Relaxed structures: Pna21 MgGeN2(010) on Pmc21 AlGaN2(100) [wurtzite (11-20)]

1 cell of MgGeN2(010) on 1 of AlGaN2(100), with [001] along [001]; the film is strained by −1.0% and −1.4% in the plane and +1.1% along its normal. The learned potential PET-MAD placed the film on the substrate, for up to three pairs of terminations. DFT then relaxed up to 6 Å on each side of the interface, with the rest of the substrate held and the rest of the film rigid, and the same atoms of each slab alone.

The interface (12 Al, 12 Ga, 12 Ge, 12 Mg and 48 N atoms), relaxed in r2SCAN+rVV10:
96
Lattice="5.0877 0 0 0 5.4351 0 0 0 50.4" pbc="T T F"
N 0.616 0.947 6.576
N 3.158 4.485 6.577
Ga 2.424 0.736 6.756
Ga 4.968 4.695 6.756
Al 0.004 1.836 8.084
N 3.204 1.845 8.109
N 0.656 3.588 8.11
Al 2.545 3.597 8.083
Ga 2.541 0.906 9.71
N 0.579 0.953 9.686
N 3.122 4.481 9.685
Ga 5.083 4.528 9.71
N 3.194 1.85 11.259
Al 5.086 1.818 11.261
N 0.649 3.585 11.26
Al 2.541 3.617 11.26
N 0.58 0.944 12.829
Ga 2.542 0.915 12.829
N 3.124 4.491 12.829
Ga 5.086 4.52 12.829
Al 0 1.816 14.399
N 3.199 1.854 14.399
N 0.655 3.581 14.399
Al 2.544 3.619 14.399
N 0.58 0.944 15.97
Ga 2.542 0.915 15.97
N 3.124 4.491 15.97
Ga 5.086 4.52 15.97
Al 0 1.816 17.541
N 3.199 1.854 17.541
N 0.655 3.581 17.541
Al 2.544 3.619 17.541
N 0.584 0.942 19.112
Ga 2.543 0.915 19.111
N 3.129 4.497 19.102
Ga 5.085 4.521 19.103
Al 0.006 1.819 20.683
N 3.2 1.853 20.691
N 0.654 3.584 20.657
Al 2.541 3.622 20.667
Ga 2.541 0.907 22.247
Ga 0 4.511 22.24
N 3.132 4.498 22.222
N 0.584 0.936 22.261
Al 0.028 1.858 23.81
N 0.666 3.569 23.75
Al 2.519 3.659 23.799
N 3.198 1.851 23.87
N 3.052 4.603 25.308
Ge 2.575 0.915 25.391
N 0.688 1.076 25.437
Mg 0.034 4.514 25.417
N 3.235 1.697 26.923
Ge 5.08 1.774 27.042
Mg 2.586 3.64 27.044
N 0.515 3.543 27.193
N 0.516 0.826 28.558
Mg 2.594 0.918 28.719
Ge 5.084 4.475 28.711
N 3.239 4.405 28.845
N 0.696 3.761 30.258
Mg 0.049 1.805 30.365
Ge 2.543 3.68 30.385
N 3.058 1.897 30.504
N 3.058 4.615 31.918
Ge 2.544 0.963 32.037
Mg 0.049 4.522 32.057
N 0.695 1.04 32.165
N 3.24 1.675 33.59
Ge 0.002 1.752 33.717
Mg 2.592 3.626 33.697
N 0.516 3.534 33.837
N 0.516 0.817 35.249
Mg 2.592 0.909 35.389
Ge 0.001 4.469 35.369
N 3.239 4.392 35.495
N 0.694 3.757 36.922
Mg 0.049 1.805 37.028
Ge 2.543 3.68 37.048
N 3.058 1.897 37.167
N 3.058 4.615 38.581
Ge 2.544 0.963 38.701
Mg 0.049 4.522 38.721
N 0.695 1.04 38.829
N 3.239 1.669 40.255
Mg 2.598 3.622 40.321
Ge 5.084 1.752 40.379
N 0.517 3.539 40.495
N 0.501 0.828 41.919
Ge 0.022 4.479 42.03
Mg 2.582 0.878 42.084
N 3.262 4.414 42.134
Ge 2.462 3.406 43.406
N 0.712 3.736 43.565
Mg 5.067 1.824 43.693
N 3.058 1.834 43.85

The strained slab of Pna21 MgGeN2(010) alone (12 Ge, 12 Mg and 24 N atoms), relaxed in r2SCAN+rVV10:
48
Lattice="5.0877 0 0 0 5.4351 0 0 0 32" pbc="T T F"
N 3.056 4.546 6.681
Mg 5.071 4.537 6.832
N 0.707 1.013 6.98
Ge 2.461 0.689 7.12
N 3.254 1.698 8.405
Mg 2.579 3.601 8.448
Ge 0.016 1.763 8.506
N 0.502 3.549 8.615
N 0.511 0.828 10.051
Mg 2.592 0.907 10.212
Ge 5.081 4.475 10.155
N 3.232 4.388 10.284
N 0.691 3.76 11.709
Mg 0.045 1.807 11.823
Ge 2.54 3.682 11.843
N 3.054 1.899 11.962
N 3.054 4.617 13.376
Ge 2.54 0.965 13.495
Mg 0.045 4.524 13.515
N 0.691 1.042 13.623
N 3.236 1.677 15.048
Ge 5.086 1.754 15.176
Mg 2.588 3.628 15.155
N 0.512 3.536 15.296
N 0.512 0.819 16.708
Mg 2.588 0.911 16.847
Ge 5.085 4.471 16.827
N 3.236 4.394 16.953
N 0.69 3.759 18.381
Mg 0.045 1.807 18.487
Ge 2.54 3.682 18.507
N 3.054 1.899 18.626
N 3.054 4.617 20.04
Ge 2.54 0.965 20.159
Mg 0.045 4.524 20.179
N 0.691 1.042 20.287
N 3.235 1.671 21.713
Ge 5.08 1.754 21.837
Mg 2.594 3.624 21.78
N 0.513 3.541 21.954
N 0.497 0.83 23.378
Mg 2.578 0.88 23.543
Ge 0.018 4.481 23.488
N 3.258 4.416 23.593
Ge 2.458 3.408 24.864
N 0.709 3.738 25.023
Mg 5.063 1.826 25.151
N 3.054 1.836 25.308

The interface (12 Al, 12 Ga, 12 Ge, 12 Mg and 48 N atoms), relaxed in r2SCAN+rVV10:
96
Lattice="5.0877 0 0 0 5.4351 0 0 0 50.4" pbc="T T F"
N 0.616 0.947 6.577
N 3.158 4.485 6.577
Ga 2.424 0.736 6.757
Ga 4.968 4.695 6.757
Al 0.004 1.836 8.085
N 3.204 1.845 8.11
N 0.656 3.588 8.111
Al 2.545 3.597 8.084
Ga 2.541 0.906 9.71
N 0.579 0.953 9.687
N 3.122 4.481 9.686
Ga 5.083 4.528 9.711
N 3.194 1.85 11.26
Al 5.086 1.818 11.262
N 0.649 3.585 11.261
Al 2.541 3.617 11.261
N 0.58 0.944 12.829
Ga 2.542 0.915 12.829
N 3.124 4.491 12.829
Ga 5.086 4.52 12.829
Al 0 1.816 14.4
N 3.199 1.854 14.4
N 0.655 3.581 14.4
Al 2.544 3.619 14.4
N 0.58 0.944 15.971
Ga 2.542 0.915 15.971
N 3.124 4.491 15.971
Ga 5.086 4.52 15.971
Al 0 1.816 17.542
N 3.199 1.854 17.542
N 0.655 3.581 17.542
Al 2.544 3.619 17.542
N 0.584 0.942 19.114
Ga 2.543 0.915 19.105
N 3.129 4.497 19.101
Ga 5.085 4.522 19.111
Al 5.086 1.82 20.682
N 3.199 1.857 20.657
N 0.655 3.589 20.693
Al 2.549 3.622 20.668
Ga 2.554 0.933 22.244
N 3.126 4.512 22.219
Ga 5.076 4.54 22.244
N 0.59 0.953 22.263
Al 5.055 1.82 23.815
N 3.209 1.892 23.75
Al 2.581 3.62 23.796
N 0.659 3.621 23.875
N 3.217 4.441 25.315
N 0.491 0.882 25.434
Mg 2.591 0.917 25.408
Ge 5.031 4.487 25.395
N 0.52 3.579 26.917
Ge 5.083 1.798 27.032
Mg 2.593 3.655 27.065
N 3.246 1.709 27.192
N 0.702 1.059 28.564
Ge 2.552 0.977 28.724
Mg 0.046 4.544 28.702
N 3.057 4.628 28.85
N 3.052 1.906 30.258
Mg 0.049 1.819 30.393
Ge 2.544 3.694 30.373
N 0.695 3.771 30.5
N 3.24 4.406 31.925
Mg 2.591 0.922 32.032
Ge 0.001 4.483 32.053
N 0.516 0.83 32.173
N 0.515 3.548 33.585
Ge 0.001 1.765 33.705
Mg 2.591 3.64 33.725
N 3.239 1.688 33.831
N 0.693 1.053 35.258
Ge 2.543 0.976 35.384
Mg 0.049 4.536 35.364
N 3.057 4.629 35.503
N 3.057 1.911 36.917
Ge 2.544 3.694 37.036
Mg 0.049 1.819 37.057
N 0.695 3.771 37.164
N 3.24 4.406 38.589
Mg 2.591 0.922 38.696
Ge 0.001 4.483 38.717
N 0.516 0.83 38.837
N 0.504 3.551 40.251
Ge 0 1.761 40.367
Mg 2.59 3.624 40.353
N 3.24 1.672 40.494
N 0.695 1.045 41.923
Ge 2.537 0.952 42.045
Mg 0.034 4.54 42.065
N 3.072 4.613 42.157
Ge 2.338 3.52 43.426
N 3.075 1.876 43.562
Mg 5.085 1.879 43.702
N 0.673 3.769 43.85

The strained slab of Pna21 MgGeN2(010) alone (12 Ge, 12 Mg and 24 N atoms), relaxed in r2SCAN+rVV10:
48
Lattice="5.0877 0 0 0 5.4351 0 0 0 32" pbc="T T F"
N 3.211 4.407 6.681
Mg 2.538 0.865 6.83
N 0.53 0.86 6.985
Ge 4.88 4.645 7.099
N 0.524 3.558 8.384
Ge 5.074 1.784 8.494
Mg 2.572 3.637 8.463
N 3.228 1.696 8.615
N 0.685 1.065 10.052
Ge 2.535 0.975 10.169
Mg 0.041 4.548 10.184
N 3.044 4.618 10.288
N 3.05 1.904 11.706
Mg 0.045 1.818 11.85
Ge 2.54 3.694 11.829
N 0.691 3.77 11.957
N 3.236 4.405 13.382
Mg 2.588 0.922 13.489
Ge 5.086 4.482 13.51
N 0.512 0.83 13.63
N 0.512 3.547 15.042
Ge 5.085 1.765 15.161
Mg 2.588 3.639 15.181
N 3.236 1.687 15.287
N 0.69 1.052 16.715
Ge 2.54 0.976 16.841
Mg 0.045 4.535 16.821
N 3.054 4.628 16.96
N 3.054 1.911 18.374
Mg 0.045 1.818 18.513
Ge 2.54 3.694 18.493
N 0.691 3.77 18.621
N 3.236 4.405 20.046
Mg 2.588 0.922 20.153
Ge 5.086 4.482 20.174
N 0.512 0.83 20.294
N 0.501 3.55 21.708
Ge 5.084 1.76 21.824
Mg 2.587 3.623 21.809
N 3.236 1.671 21.951
N 0.692 1.044 23.38
Ge 2.533 0.952 23.501
Mg 0.03 4.539 23.521
N 3.069 4.612 23.613
Ge 2.334 3.52 24.882
N 3.071 1.875 25.019
Mg 5.081 1.878 25.158
N 0.67 3.768 25.306

The interface (12 Al, 12 Ga, 12 Ge, 12 Mg and 48 N atoms), relaxed in r2SCAN+rVV10:
96
Lattice="5.0877 0 0 0 5.4351 0 0 0 50.4" pbc="T T F"
N 3.234 1.844 6.543
N 0.689 3.591 6.544
Al 4.994 1.993 6.755
Al 2.449 3.441 6.759
N 0.597 0.937 8.112
Ga 2.554 0.9 8.06
Ga 0.01 4.534 8.061
N 3.14 4.497 8.113
Al 0.003 1.819 9.702
N 3.195 1.841 9.678
N 0.65 3.593 9.677
Al 2.546 3.615 9.703
N 0.588 0.94 11.255
Ga 2.547 0.913 11.252
Ga 0.003 4.521 11.252
N 3.132 4.494 11.256
Al 0 1.816 12.82
N 3.199 1.854 12.82
N 0.655 3.581 12.82
Al 2.544 3.619 12.82
N 0.58 0.944 14.391
Ga 2.542 0.915 14.391
N 3.124 4.491 14.391
Ga 5.086 4.52 14.391
Al 0 1.816 15.962
N 3.199 1.854 15.962
N 0.655 3.581 15.962
Al 2.544 3.619 15.962
N 0.58 0.944 17.533
Ga 2.542 0.915 17.533
N 3.124 4.491 17.533
Ga 5.086 4.52 17.533
Al 5.084 1.818 19.094
N 3.194 1.853 19.097
N 0.651 3.586 19.107
Al 2.542 3.619 19.105
N 0.58 0.938 20.645
Ga 2.533 0.915 20.664
N 3.125 4.494 20.682
Ga 5.087 4.522 20.68
N 3.197 1.849 22.224
Al 5.084 1.802 22.223
Al 2.539 3.604 22.236
N 0.651 3.571 22.259
N 0.597 0.904 23.713
Ga 2.512 0.944 23.801
Ga 0.014 4.55 23.808
N 3.131 4.494 23.831
Mg 0.027 1.784 25.443
N 3.056 1.878 25.377
Ge 2.565 3.622 25.413
N 0.689 3.772 25.494
N 3.23 4.409 26.94
Mg 2.575 0.909 27.087
Ge 5.073 4.485 27.079
N 0.508 0.817 27.225
N 0.507 3.536 28.594
Ge 5.076 1.751 28.743
Mg 2.587 3.629 28.746
N 3.232 1.681 28.879
N 0.688 1.036 30.29
Ge 2.535 0.955 30.417
Mg 0.041 4.514 30.397
N 3.05 4.607 30.536
N 3.05 1.89 31.95
Mg 0.041 1.797 32.09
Ge 2.536 3.673 32.07
N 0.687 3.749 32.197
N 3.232 4.385 33.623
Mg 2.584 0.901 33.73
Ge 5.081 4.462 33.75
N 0.508 0.809 33.87
N 0.508 3.526 35.282
Ge 5.081 1.744 35.402
Mg 2.584 3.619 35.422
N 3.231 1.666 35.528
N 0.685 1.032 36.955
Ge 2.535 0.955 37.081
Mg 0.041 4.514 37.061
N 3.05 4.607 37.2
N 3.05 1.89 38.614
Ge 2.536 3.673 38.734
Mg 0.041 1.797 38.754
N 0.687 3.749 38.861
N 3.23 4.379 40.287
Mg 2.59 0.897 40.354
Ge 5.076 4.462 40.411
N 0.508 0.814 40.528
N 0.493 3.538 41.952
Ge 0.014 1.754 42.063
Mg 2.574 3.588 42.117
N 3.254 1.688 42.167
Ge 2.454 0.681 43.439
N 0.704 1.011 43.597
Mg 5.059 4.534 43.725
N 3.05 4.544 43.882
